Relaxed structures: P63/mmc Ta2AlC(0001) on P31c Ge3N4(10-10)

12 cells of Ta2AlC(0001) on 2 of Ge3N4(10-10), with [11-20] along [0001]; the film is strained by +3.0% and −3.3% in the plane and +0.5% along its normal. The learned potential PET-MAD placed the film on the substrate, for up to three pairs of terminations. DFT then relaxed up to 6 Å on each side of the interface, with the rest of the substrate held and the rest of the film rigid, and the same atoms of each slab alone.

The interface (24 Al, 24 C, 72 Ge, 96 N and 48 Ta atoms), relaxed in r2SCAN+rVV10:
264
Lattice="5.9356 0 0 0 16.4147 0 0 0 48" pbc="T T F"
Ge 5.858 0.799 7.239
Ge 5.858 9.007 7.239
N 1.714 1.063 7.385
N 1.714 9.271 7.385
N 2.252 4.078 7.594
N 2.252 12.286 7.594
N 0.108 7.285 7.821
N 0.108 15.492 7.821
N 4.511 1.734 7.869
Ge 2.747 2.467 7.933
N 4.511 9.942 7.869
Ge 2.747 10.674 7.933
N 3.145 6.63 8.211
N 3.145 14.837 8.211
Ge 1.814 7.738 8.48
Ge 1.814 15.945 8.48
Ge 4.748 6.827 9.043
Ge 4.748 15.034 9.043
Ge 2.812 4.948 9.056
Ge 2.812 13.155 9.056
Ge 4.685 1.698 9.782
N 4.598 5.161 9.768
Ge 4.685 9.905 9.782
N 4.598 13.368 9.768
N 3.068 2.528 9.883
N 3.068 10.736 9.883
N 1.698 0.004 10.255
N 0.208 2.604 10.29
N 1.698 8.212 10.255
N 4.726 8.18 10.29
N 0.208 10.812 10.29
N 4.726 16.387 10.29
N 1.564 5.278 10.432
N 1.564 13.486 10.432
Ge 1.727 1.727 10.836
Ge 5.91 4.372 10.769
Ge 1.727 9.935 10.836
Ge 5.91 12.579 10.769
Ge 1.751 6.816 11.418
Ge 1.751 15.023 11.418
Ge 4.731 7.851 12.062
Ge 4.731 16.058 12.062
N 0.26 6.886 12.479
N 3.227 6.915 12.496
N 0.26 15.093 12.479
N 3.227 15.122 12.496
N 5.563 4.104 12.593
N 5.563 12.311 12.593
N 1.616 1.777 12.665
N 1.616 9.984 12.665
N 4.583 1.226 12.983
N 4.583 9.433 12.983
Ge 5.935 2.436 13.273
Ge 5.935 10.643 13.273
Ge 5.935 5.526 13.697
Ge 5.935 13.734 13.697
Ge 2.967 1.423 13.858
Ge 2.967 9.63 13.858
Ge 2.967 6.54 14.283
Ge 2.967 14.747 14.283
N 1.616 5.329 14.572
N 1.616 13.537 14.572
N 4.583 5.88 14.89
N 4.583 14.088 14.89
N 2.595 0 14.962
N 2.595 8.207 14.962
N 0.26 2.811 15.06
N 3.227 2.782 15.077
N 0.26 11.019 15.06
N 3.227 10.99 15.077
Ge 1.762 3.767 15.531
Ge 1.762 11.975 15.531
Ge 4.73 2.712 16.14
Ge 4.73 10.92 16.14
Ge 2.967 0.245 16.747
Ge 4.73 5.831 16.723
Ge 2.967 8.452 16.747
Ge 4.73 14.039 16.723
N 4.583 1.101 17.014
N 4.583 9.309 17.014
N 1.767 4.104 17.332
N 4.735 4.104 17.332
N 0.26 6.717 17.349
N 3.227 6.717 17.315
N 1.767 12.311 17.332
N 4.735 12.311 17.332
N 0.26 14.925 17.349
N 3.227 14.925 17.315
N 1.616 1.101 17.65
N 1.616 9.309 17.65
Ge 5.935 0.245 17.917
Ge 1.762 5.831 17.941
Ge 5.935 8.452 17.917
Ge 1.762 14.039 17.941
Ge 1.762 2.712 18.523
Ge 1.762 10.92 18.523
Ge 4.73 3.767 19.133
Ge 4.73 11.975 19.133
N 0.26 2.782 19.587
N 3.227 2.811 19.604
N 0.26 10.99 19.587
N 3.227 11.019 19.604
N 5.563 0 19.701
N 5.563 8.207 19.701
N 1.616 5.88 19.773
N 1.616 14.088 19.773
N 4.583 5.329 20.091
N 4.583 13.537 20.091
Ge 5.935 6.54 20.381
Ge 5.935 14.747 20.381
Ge 5.935 1.423 20.805
Ge 5.935 9.63 20.805
Ge 2.967 5.526 20.966
Ge 2.967 13.734 20.966
Ge 2.967 2.436 21.39
Ge 2.967 10.643 21.39
N 1.616 1.226 21.68
N 1.616 9.433 21.68
N 4.583 1.777 21.998
N 4.583 9.984 21.998
N 2.595 4.104 22.07
N 2.595 12.311 22.07
N 0.26 6.915 22.168
N 3.227 6.886 22.184
N 0.26 15.122 22.168
N 3.227 15.093 22.184
Ge 1.757 7.849 22.616
Ge 1.766 16.06 22.645
Ge 4.726 6.856 23.25
Ge 4.734 15.068 23.255
Ge 4.771 1.784 23.825
Ge 4.667 9.991 23.817
Ge 2.953 12.614 23.848
Ge 2.914 4.444 23.864
N 4.534 5.28 24.218
N 4.565 13.486 24.187
N 3.239 2.671 24.335
N 1.663 8.183 24.392
N 4.639 8.258 24.404
N 3.133 10.849 24.378
N 0.178 10.955 24.386
N 1.897 16.377 24.448
N 4.856 0.049 24.452
N 0.243 2.681 24.591
N 1.554 5.322 24.822
Ge 1.617 9.916 24.841
N 1.663 13.501 24.81
Ge 1.827 1.703 24.919
Ge 0.02 12.69 25.105
Ge 5.898 4.484 25.179
Ge 1.535 6.956 25.791
Ge 2.03 15.043 25.79
Ge 4.432 7.938 26.21
Ge 4.986 16.083 26.268
N 1.884 1.905 26.749
N 1.494 9.822 26.69
N 0.012 7.126 26.845
N 2.958 7.113 26.902
N 4.284 9.675 26.881
N 5.683 12.412 26.894
N 3.534 15.118 26.893
N 0.624 15.337 26.914
Ge 2.845 3.575 27.029
N 5.769 4.266 27.065
Ge 2.925 11.043 27.094
Ge 0.131 2.47 27.159
Ge 5.84 10.605 27.156
N 4.746 1.177 27.311
Ta 2.661 1.524 28.893
Ta 2.807 6.897 28.94
Ta 5.774 6.948 28.924
Ta 4.026 14.998 28.909
Ta 1.087 15.104 28.937
Ta 4.237 4.2 28.998
Ta 5.684 12.421 28.991
Ta 1.178 4.228 29.051
Ta 1.324 9.681 29.135
Ta 4.266 9.675 29.149
Ta 2.714 12.375 29.214
Ta 5.652 1.395 29.316
C 1.292 7.821 30.244
C 2.662 16.05 30.17
C 1.247 2.407 30.323
C 4.141 2.409 30.276
C 2.736 5.099 30.256
C 5.689 5.158 30.281
C 4.253 7.82 30.259
C 1.202 13.323 30.314
C 4.2 13.308 30.336
C 5.619 15.937 30.267
C 2.759 10.565 30.425
C 5.729 10.569 30.391
Ta 4.154 0.538 31.539
Ta 1.263 6.039 31.521
Ta 4.218 6.036 31.527
Ta 5.668 14.235 31.547
Ta 2.696 14.278 31.537
Ta 1.242 0.535 31.554
Ta 2.721 3.302 31.561
Ta 5.682 3.312 31.577
Ta 2.756 8.725 31.584
Ta 5.726 8.727 31.571
Ta 1.244 11.504 31.619
Ta 4.234 11.512 31.62
Al 2.725 1.517 33.795
Al 5.693 1.517 33.795
Al 1.241 4.253 33.795
Al 4.209 4.253 33.795
Al 2.725 6.989 33.795
Al 5.693 6.989 33.795
Al 1.241 9.725 33.795
Al 4.209 9.725 33.795
Al 2.725 12.46 33.795
Al 5.693 12.46 33.795
Al 1.241 15.196 33.795
Al 4.209 15.196 33.795
Ta 1.24 0.572 36.028
Ta 4.208 0.572 36.028
Ta 2.724 3.307 36.028
Ta 5.692 3.307 36.028
Ta 1.24 6.043 36.028
Ta 4.208 6.043 36.028
Ta 2.724 8.779 36.028
Ta 5.692 8.779 36.028
Ta 1.24 11.515 36.028
Ta 4.208 11.515 36.028
Ta 2.724 14.25 36.028
Ta 5.692 14.25 36.028
C 1.241 2.384 37.296
C 4.209 2.384 37.296
C 2.725 5.12 37.296
C 5.693 5.12 37.296
C 1.241 7.856 37.296
C 4.209 7.856 37.296
C 2.725 10.592 37.296
C 5.693 10.592 37.296
C 1.241 13.327 37.296
C 4.209 13.327 37.296
C 2.725 16.063 37.296
C 5.693 16.063 37.296
Ta 2.723 1.455 38.549
Ta 5.691 1.455 38.549
Ta 1.239 4.191 38.549
Ta 4.207 4.191 38.549
Ta 2.723 6.926 38.549
Ta 5.691 6.926 38.549
Ta 1.239 9.662 38.549
Ta 4.207 9.662 38.549
Ta 2.723 12.398 38.549
Ta 5.691 12.398 38.549
Ta 1.239 15.134 38.549
Ta 4.207 15.134 38.549
Al 1.24 0.537 40.776
Al 4.208 0.537 40.776
Al 2.724 3.273 40.776
Al 5.692 3.273 40.776
Al 1.24 6.009 40.776
Al 4.208 6.009 40.776
Al 2.724 8.745 40.776
Al 5.692 8.745 40.776
Al 1.24 11.481 40.776
Al 4.208 11.481 40.776
Al 2.724 14.216 40.776
Al 5.692 14.216 40.776

The strained slab of P63/mmc Ta2AlC(0001) alone (24 Al, 24 C and 48 Ta atoms), relaxed in r2SCAN+rVV10:
96
Lattice="5.9356 0 0 0 16.4147 0 0 0 25.6" pbc="T T F"
Ta 2.676 1.439 6.98
Ta 5.644 1.439 6.98
Ta 1.193 4.175 6.98
Ta 4.16 4.175 6.98
Ta 2.676 6.911 6.98
Ta 5.644 6.911 6.98
Ta 1.193 9.646 6.98
Ta 4.16 9.646 6.98
Ta 2.676 12.382 6.98
Ta 5.644 12.382 6.98
Ta 1.193 15.118 6.98
Ta 4.16 15.118 6.98
C 1.193 2.372 8.188
C 4.16 2.372 8.188
C 2.676 5.108 8.188
C 5.644 5.108 8.188
C 1.193 7.844 8.188
C 4.16 7.844 8.189
C 2.676 10.58 8.188
C 5.644 10.58 8.188
C 1.193 13.315 8.188
C 4.16 13.315 8.188
C 2.676 16.051 8.188
C 5.644 16.051 8.188
Ta 1.192 0.567 9.456
Ta 4.16 0.567 9.456
Ta 2.676 3.303 9.456
Ta 5.644 3.303 9.456
Ta 1.192 6.039 9.456
Ta 4.16 6.039 9.456
Ta 2.676 8.775 9.456
Ta 5.644 8.774 9.456
Ta 1.193 11.51 9.456
Ta 4.16 11.51 9.456
Ta 2.676 14.246 9.456
Ta 5.644 14.246 9.456
Al 2.676 1.525 11.689
Al 5.644 1.525 11.689
Al 1.192 4.261 11.689
Al 4.16 4.261 11.689
Al 2.676 6.997 11.689
Al 5.644 6.997 11.689
Al 1.192 9.733 11.689
Al 4.16 9.733 11.689
Al 2.676 12.469 11.689
Al 5.644 12.469 11.689
Al 1.192 15.204 11.689
Al 4.16 15.204 11.689
Ta 1.191 0.58 13.923
Ta 4.159 0.58 13.923
Ta 2.675 3.315 13.923
Ta 5.643 3.315 13.923
Ta 1.191 6.051 13.923
Ta 4.159 6.051 13.923
Ta 2.675 8.787 13.923
Ta 5.643 8.787 13.923
Ta 1.191 11.523 13.923
Ta 4.159 11.523 13.923
Ta 2.675 14.258 13.923
Ta 5.643 14.258 13.923
C 1.192 2.392 15.19
C 4.16 2.392 15.19
C 2.676 5.128 15.19
C 5.644 5.128 15.19
C 1.192 7.864 15.19
C 4.16 7.864 15.19
C 2.676 10.6 15.19
C 5.644 10.6 15.19
C 1.192 13.335 15.19
C 4.16 13.335 15.19
C 2.676 16.071 15.19
C 5.644 16.071 15.19
Ta 2.674 1.463 16.444
Ta 5.642 1.463 16.444
Ta 1.19 4.199 16.444
Ta 4.158 4.199 16.444
Ta 2.674 6.934 16.444
Ta 5.642 6.934 16.444
Ta 1.19 9.67 16.444
Ta 4.158 9.67 16.444
Ta 2.674 12.406 16.444
Ta 5.642 12.406 16.444
Ta 1.19 15.142 16.444
Ta 4.158 15.142 16.444
Al 1.191 0.545 18.671
Al 4.159 0.545 18.671
Al 2.675 3.281 18.671
Al 5.643 3.281 18.671
Al 1.191 6.017 18.671
Al 4.159 6.017 18.671
Al 2.675 8.753 18.671
Al 5.643 8.753 18.671
Al 1.191 11.489 18.671
Al 4.159 11.489 18.671
Al 2.675 14.224 18.671
Al 5.643 14.224 18.671

The interface (24 Al, 24 C, 72 Ge, 96 N and 48 Ta atoms), relaxed in r2SCAN+rVV10:
264
Lattice="5.9356 0 0 0 16.4147 0 0 0 48" pbc="T T F"
Ge 5.858 0.799 7.422
Ge 5.858 9.007 7.422
N 1.714 1.063 7.569
N 1.714 9.271 7.569
N 2.252 4.078 7.778
N 2.252 12.286 7.778
N 0.108 7.285 8.004
N 0.108 15.492 8.004
N 4.511 1.734 8.053
Ge 2.747 2.467 8.117
N 4.511 9.942 8.053
Ge 2.747 10.674 8.117
N 3.145 6.63 8.395
N 3.145 14.837 8.395
Ge 1.814 7.738 8.664
Ge 1.814 15.945 8.664
Ge 2.812 4.948 9.24
Ge 4.748 6.827 9.227
Ge 2.812 13.155 9.24
Ge 4.748 15.034 9.227
Ge 4.685 1.698 9.966
N 4.598 5.161 9.952
Ge 4.685 9.905 9.966
N 4.598 13.368 9.952
N 3.068 2.528 10.067
N 3.068 10.736 10.067
N 1.698 0.004 10.439
N 1.698 8.212 10.439
N 0.208 2.604 10.474
N 4.726 8.18 10.473
N 0.208 10.812 10.474
N 4.726 16.387 10.473
N 1.564 5.278 10.616
N 1.564 13.486 10.616
Ge 1.727 1.727 11.02
Ge 5.91 4.372 10.953
Ge 1.727 9.935 11.02
Ge 5.91 12.579 10.953
Ge 1.751 6.816 11.601
Ge 1.751 15.023 11.601
Ge 4.731 7.851 12.246
Ge 4.731 16.058 12.246
N 0.26 6.886 12.663
N 3.227 6.915 12.68
N 0.26 15.093 12.663
N 3.227 15.122 12.68
N 1.616 1.777 12.849
N 5.563 4.104 12.777
N 1.616 9.984 12.849
N 5.563 12.311 12.777
N 4.583 1.226 13.167
N 4.583 9.433 13.167
Ge 5.935 2.436 13.457
Ge 5.935 10.643 13.457
Ge 5.935 5.526 13.881
Ge 5.935 13.734 13.881
Ge 2.967 1.423 14.042
Ge 2.967 9.63 14.042
Ge 2.967 6.54 14.466
Ge 2.967 14.747 14.466
N 1.616 5.329 14.756
N 1.616 13.537 14.756
N 2.595 0 15.146
N 4.583 5.88 15.074
N 2.595 8.207 15.146
N 4.583 14.088 15.074
N 0.26 2.811 15.244
N 0.26 11.019 15.244
N 3.227 2.782 15.26
N 3.227 10.99 15.26
Ge 1.762 3.767 15.715
Ge 1.762 11.975 15.715
Ge 4.73 2.712 16.324
Ge 4.73 10.92 16.324
Ge 2.967 0.245 16.93
Ge 4.73 5.831 16.907
Ge 2.967 8.452 16.93
Ge 4.73 14.039 16.907
N 4.583 1.101 17.197
N 4.583 9.309 17.197
N 1.767 4.104 17.516
N 4.735 4.104 17.516
N 0.26 6.717 17.532
N 3.227 6.717 17.499
N 1.767 12.311 17.516
N 4.735 12.311 17.516
N 0.26 14.925 17.532
N 3.227 14.925 17.499
N 1.616 1.101 17.834
N 1.616 9.309 17.834
Ge 5.935 0.245 18.101
Ge 1.762 5.831 18.125
Ge 5.935 8.452 18.101
Ge 1.762 14.039 18.125
Ge 1.762 2.712 18.707
Ge 1.762 10.92 18.707
Ge 4.73 3.767 19.316
Ge 4.73 11.975 19.316
N 0.26 2.782 19.771
N 3.227 2.811 19.788
N 0.26 10.99 19.771
N 3.227 11.019 19.788
N 5.563 0 19.885
N 5.563 8.207 19.885
N 1.616 5.88 19.957
N 1.616 14.088 19.957
N 4.583 5.329 20.275
N 4.583 13.537 20.275
Ge 5.935 6.54 20.565
Ge 5.935 14.747 20.565
Ge 5.935 1.423 20.989
Ge 5.935 9.63 20.989
Ge 2.967 5.526 21.15
Ge 2.967 13.734 21.15
Ge 2.967 2.436 21.574
Ge 2.967 10.643 21.574
N 1.616 1.226 21.864
N 1.616 9.433 21.864
N 4.583 1.777 22.182
N 4.583 9.984 22.182
N 2.595 4.104 22.254
N 2.595 12.311 22.254
N 0.26 6.915 22.352
N 3.227 6.886 22.368
N 0.26 15.122 22.352
N 3.227 15.093 22.368
Ge 1.767 7.849 22.814
Ge 1.755 16.081 22.842
Ge 4.734 6.827 23.444
Ge 4.726 15.104 23.396
Ge 4.69 1.759 24.009
Ge 2.956 4.355 24.045
Ge 4.881 9.943 23.97
Ge 3.026 12.645 24.001
N 4.658 13.437 24.107
N 4.585 5.234 24.371
N 0.492 10.82 24.373
N 3.091 2.551 24.485
N 4.641 0.025 24.639
N 0.197 2.695 24.649
N 1.931 8.146 24.61
N 4.886 8.241 24.616
N 1.647 16.383 24.66
N 3.417 10.917 24.752
Ge 0.101 12.576 24.909
N 1.684 13.467 24.972
N 1.702 5.258 25.067
Ge 1.883 9.86 25.123
Ge 1.629 1.691 25.27
Ge 0.057 4.446 25.279
Ge 2.015 6.876 25.998
Ge 1.619 15.067 25.976
Ge 5 7.994 26.443
Ge 4.497 16.12 26.449
N 5.399 12.33 26.555
Ge 3.987 3.085 26.935
N 2.066 10.03 26.95
Ge 3.788 11.273 26.89
N 1.643 1.61 27.115
N 5.693 4.114 27.105
N 0.562 7.136 27.071
N 3.514 7.109 27.054
N 3.068 15.146 27.06
N 5.036 9.744 27.218
N 0.153 15.391 27.166
N 4.656 1.299 27.4
Ge 0.557 11.094 27.377
Ge 1.228 3.217 27.929
Al 0.444 0.741 28.333
Al 5.286 4.498 28.929
Al 0.743 6.975 28.946
Al 3.641 7 28.947
Al 5.587 14.697 28.934
Al 2.688 15.015 28.928
Al 3.655 1.233 28.978
Al 2.723 4.503 29.035
Al 2.239 9.609 29.011
Al 5.146 9.596 29.136
Al 3.784 12.245 29.163
Al 1.046 12.299 29.272
Ta 0.872 3.119 30.943
Ta 5.356 0.333 31.043
Ta 2.355 0.35 31.067
Ta 3.854 3.117 31.078
Ta 5.282 5.91 31.116
Ta 2.309 5.915 31.158
Ta 0.84 8.623 31.164
Ta 3.796 8.6 31.185
Ta 3.9 14.035 31.168
Ta 0.94 14.052 31.195
Ta 2.377 11.305 31.291
Ta 5.332 11.329 31.261
C 2.353 2.194 32.3
C 5.353 2.182 32.291
C 0.843 4.908 32.342
C 3.821 4.935 32.374
C 2.326 7.681 32.449
C 5.3 7.674 32.435
C 0.89 15.88 32.382
C 3.861 15.886 32.361
C 0.871 10.389 32.498
C 3.853 10.384 32.503
C 2.399 13.148 32.478
C 5.361 13.154 32.472
Ta 0.88 1.291 33.599
Ta 3.852 1.286 33.593
Ta 2.34 3.985 33.606
Ta 5.321 3.986 33.609
Ta 0.85 6.71 33.67
Ta 3.822 6.716 33.68
Ta 2.352 9.456 33.724
Ta 5.325 9.453 33.72
Ta 0.894 12.228 33.73
Ta 3.868 12.228 33.731
Ta 2.385 14.982 33.669
Ta 5.344 14.981 33.666
Al 2.359 0.309 35.894
Al 5.327 0.309 35.894
Al 0.875 3.045 35.894
Al 3.843 3.045 35.894
Al 2.359 5.781 35.894
Al 5.327 5.781 35.894
Al 0.875 8.516 35.894
Al 3.843 8.516 35.894
Al 2.359 11.252 35.894
Al 5.327 11.252 35.894
Al 0.875 13.988 35.894
Al 3.843 13.988 35.894
Ta 0.879 1.253 38.102
Ta 3.847 1.253 38.102
Ta 2.363 3.989 38.102
Ta 5.331 3.989 38.102
Ta 0.879 6.725 38.102
Ta 3.847 6.725 38.102
Ta 2.363 9.461 38.102
Ta 5.331 9.461 38.102
Ta 0.879 12.196 38.102
Ta 3.847 12.196 38.102
Ta 2.363 14.932 38.102
Ta 5.331 14.932 38.102
C 2.365 2.183 39.368
C 5.333 2.183 39.368
C 0.881 4.919 39.368
C 3.849 4.919 39.368
C 2.365 7.655 39.368
C 5.333 7.655 39.368
C 0.881 10.391 39.368
C 3.849 10.391 39.368
C 2.365 13.127 39.368
C 5.333 13.127 39.368
C 0.881 15.862 39.368
C 3.849 15.862 39.368
Ta 2.364 0.361 40.652
Ta 5.332 0.361 40.652
Ta 0.88 3.097 40.652
Ta 3.848 3.097 40.652
Ta 2.364 5.833 40.652
Ta 5.332 5.833 40.652
Ta 0.88 8.568 40.652
Ta 3.848 8.568 40.652
Ta 2.364 11.304 40.652
Ta 5.332 11.304 40.652
Ta 0.88 14.04 40.652
Ta 3.848 14.04 40.652

The strained slab of P63/mmc Ta2AlC(0001) alone (24 Al, 24 C and 48 Ta atoms), relaxed in r2SCAN+rVV10:
96
Lattice="5.9356 0 0 0 16.4147 0 0 0 25.6" pbc="T T F"
Al 0.924 1.284 6.926
Al 3.893 1.283 6.926
Al 2.409 4.019 6.926
Al 5.376 4.018 6.926
Al 0.925 6.754 6.926
Al 3.892 6.755 6.926
Al 2.409 9.491 6.926
Al 5.377 9.491 6.926
Al 0.925 12.226 6.926
Al 3.893 12.227 6.926
Al 2.409 14.962 6.926
Al 5.377 14.962 6.926
Ta 2.409 0.349 9.165
Ta 5.376 0.349 9.165
Ta 0.925 3.084 9.165
Ta 3.892 3.084 9.165
Ta 2.409 5.82 9.165
Ta 5.376 5.82 9.165
Ta 0.925 8.556 9.165
Ta 3.892 8.556 9.165
Ta 2.409 11.292 9.165
Ta 5.376 11.292 9.165
Ta 0.925 14.027 9.165
Ta 3.892 14.028 9.165
C 2.408 2.148 10.421
C 5.376 2.148 10.421
C 0.924 4.884 10.421
C 3.892 4.884 10.421
C 2.408 7.62 10.421
C 5.376 7.62 10.421
C 0.924 10.356 10.421
C 3.892 10.356 10.421
C 2.408 13.092 10.421
C 5.376 13.092 10.421
C 0.924 15.827 10.421
C 3.892 15.827 10.421
Ta 0.925 1.219 11.686
Ta 3.892 1.219 11.686
Ta 2.409 3.955 11.686
Ta 5.376 3.955 11.686
Ta 0.925 6.691 11.686
Ta 3.892 6.691 11.686
Ta 2.409 9.426 11.685
Ta 5.376 9.426 11.685
Ta 0.925 12.162 11.686
Ta 3.892 12.162 11.686
Ta 2.409 14.898 11.686
Ta 5.376 14.898 11.686
Al 2.406 0.269 13.911
Al 5.374 0.269 13.911
Al 0.922 3.005 13.911
Al 3.89 3.005 13.911
Al 2.406 5.741 13.911
Al 5.374 5.741 13.911
Al 0.922 8.476 13.911
Al 3.89 8.476 13.911
Al 2.406 11.212 13.911
Al 5.374 11.212 13.911
Al 0.922 13.948 13.911
Al 3.89 13.948 13.911
Ta 0.926 1.214 16.119
Ta 3.894 1.214 16.119
Ta 2.41 3.949 16.119
Ta 5.378 3.949 16.119
Ta 0.926 6.685 16.119
Ta 3.894 6.685 16.119
Ta 2.41 9.421 16.119
Ta 5.378 9.421 16.119
Ta 0.926 12.157 16.119
Ta 3.894 12.157 16.119
Ta 2.41 14.892 16.119
Ta 5.378 14.892 16.119
C 2.412 2.144 17.386
C 5.38 2.144 17.386
C 0.928 4.879 17.386
C 3.896 4.879 17.386
C 2.412 7.615 17.386
C 5.38 7.615 17.386
C 0.928 10.351 17.386
C 3.896 10.351 17.386
C 2.412 13.087 17.386
C 5.38 13.087 17.386
C 0.928 15.822 17.386
C 3.896 15.822 17.386
Ta 2.411 0.321 18.669
Ta 5.379 0.321 18.669
Ta 0.927 3.057 18.669
Ta 3.895 3.057 18.669
Ta 2.411 5.793 18.669
Ta 5.379 5.793 18.669
Ta 0.927 8.529 18.669
Ta 3.895 8.529 18.669
Ta 2.411 11.264 18.669
Ta 5.379 11.264 18.669
Ta 0.927 14 18.669
Ta 3.895 14 18.669
